Relaxed structures: P-3m1 MgCl2(0001) on P63mc GaN(10-10)

3 cells of MgCl2(0001) on 2 of GaN(10-10), with [01-10] along [1-21-3]; the film is strained by +1.7% and −4.4% in the plane and +1.7% along its normal. The learned potential PET-MAD placed the film on the substrate, for up to three pairs of terminations. DFT then relaxed up to 6 Å on each side of the interface, with the rest of the substrate held and the rest of the film rigid, and the same atoms of each slab alone.

The interface (24 Cl, 28 Ga, 12 Mg and 28 N atoms), relaxed in r2SCAN+rVV10:
92
Lattice="3.1824 5.1828 0 -3.1824 5.1828 0 0 0 53.76" pbc="T T F"
N 0 3.224 6.555
N 0 8.407 6.555
Ga -0.001 5.015 6.819
Ga -0.001 10.198 6.819
Ga -1.59 2.605 7.359
Ga 1.593 2.605 7.359
N -1.592 5.841 7.434
N 1.591 5.841 7.434
N -1.59 3.223 9.28
N 1.592 3.223 9.28
Ga -1.592 5.163 9.334
Ga 1.59 5.163 9.334
N -0.002 0.646 10.197
Ga 0.001 2.606 10.187
N -0.002 5.829 10.197
Ga 0.001 7.788 10.187
Ga 0 0 12.036
N 0 3.23 12.036
Ga 0 5.183 12.036
N 0 8.413 12.036
Ga -1.591 2.591 12.955
Ga 1.591 2.591 12.955
N -1.591 5.822 12.955
N 1.591 5.822 12.955
N -1.591 3.23 14.792
N 1.591 3.23 14.792
Ga -1.591 5.183 14.792
Ga 1.591 5.183 14.792
N 0 0.639 15.711
Ga 0 2.591 15.711
N 0 5.822 15.711
Ga 0 7.774 15.711
Ga 0 0 17.548
N 0 3.23 17.548
Ga 0 5.183 17.548
N 0 8.413 17.548
Ga -1.591 2.591 18.467
Ga 1.591 2.591 18.467
N -1.591 5.822 18.467
N 1.591 5.822 18.467
N -1.593 3.239 20.305
N 1.591 3.239 20.306
Ga -1.593 5.197 20.315
Ga 1.59 5.197 20.315
N -0.002 0.636 21.214
Ga -0.002 2.575 21.174
N -0.001 5.819 21.215
Ga -0.001 7.757 21.176
Ga -0.004 0.022 23.138
N -0.002 3.259 23.064
Ga -0.002 5.207 23.139
N -0.003 8.439 23.074
Ga -1.597 7.621 23.7
Ga 1.592 7.623 23.701
N -1.596 5.825 23.935
N 1.589 5.826 23.937
Cl -0.014 2.733 26.759
Cl -0.022 6.191 26.833
Cl -0.019 9.607 26.787
Mg 2.082 6.168 28.15
Mg -1.101 4.458 28.173
Mg -1.073 7.905 28.219
Cl 1.013 4.446 29.569
Cl -2.191 6.178 29.563
Cl 1.047 7.906 29.579
Cl -0.13 2.711 32.665
Cl -0.13 6.166 32.665
Cl -0.13 9.622 32.665
Mg -1.201 4.439 34.053
Mg 1.982 6.166 34.053
Mg -1.201 7.894 34.053
Cl 0.91 4.438 35.44
Cl -2.272 6.166 35.44
Cl 0.91 7.893 35.44
Cl -0.13 2.711 38.609
Cl -0.13 6.166 38.609
Cl -0.13 9.622 38.609
Mg -1.201 4.439 39.997
Mg 1.982 6.166 39.997
Mg -1.201 7.894 39.997
Cl 0.91 4.438 41.385
Cl -2.272 6.166 41.385
Cl 0.91 7.893 41.385
Cl -0.214 2.709 44.465
Cl -0.214 6.164 44.465
Cl -0.214 9.619 44.465
Mg -1.288 4.437 45.848
Mg 1.894 6.164 45.848
Mg -1.288 7.892 45.848
Cl 0.823 4.435 47.24
Cl -2.359 6.162 47.24
Cl 0.823 7.89 47.24

The strained slab of P-3m1 MgCl2(0001) alone (24 Cl and 12 Mg atoms), relaxed in r2SCAN+rVV10:
36
Lattice="3.1824 5.1828 0 -3.1824 5.1828 0 0 0 33.6" pbc="T T F"
Cl -0.028 2.709 6.58
Cl -0.028 6.165 6.58
Cl -0.027 9.62 6.58
Mg -1.101 4.44 7.975
Mg 2.081 6.166 7.975
Mg -1.1 7.895 7.978
Cl 1.007 4.437 9.36
Cl -2.175 6.165 9.36
Cl 1.008 7.893 9.359
Cl -0.133 2.704 12.445
Cl -0.133 6.16 12.445
Cl -0.133 9.615 12.445
Mg -1.204 4.432 13.834
Mg 1.979 6.159 13.834
Mg -1.204 7.887 13.834
Cl 0.908 4.431 15.221
Cl -2.275 6.159 15.221
Cl 0.908 7.886 15.221
Cl -0.133 2.704 18.389
Cl -0.133 6.16 18.389
Cl -0.133 9.615 18.389
Mg -1.204 4.432 19.778
Mg 1.979 6.159 19.778
Mg -1.204 7.887 19.778
Cl 0.908 4.431 21.165
Cl -2.275 6.159 21.165
Cl 0.908 7.886 21.165
Cl -0.216 2.702 24.246
Cl -0.216 6.157 24.246
Cl -0.216 9.612 24.246
Mg -1.291 4.43 25.629
Mg 1.891 6.157 25.629
Mg -1.291 7.885 25.629
Cl 0.821 4.428 27.02
Cl -2.362 6.155 27.02
Cl 0.821 7.883 27.02
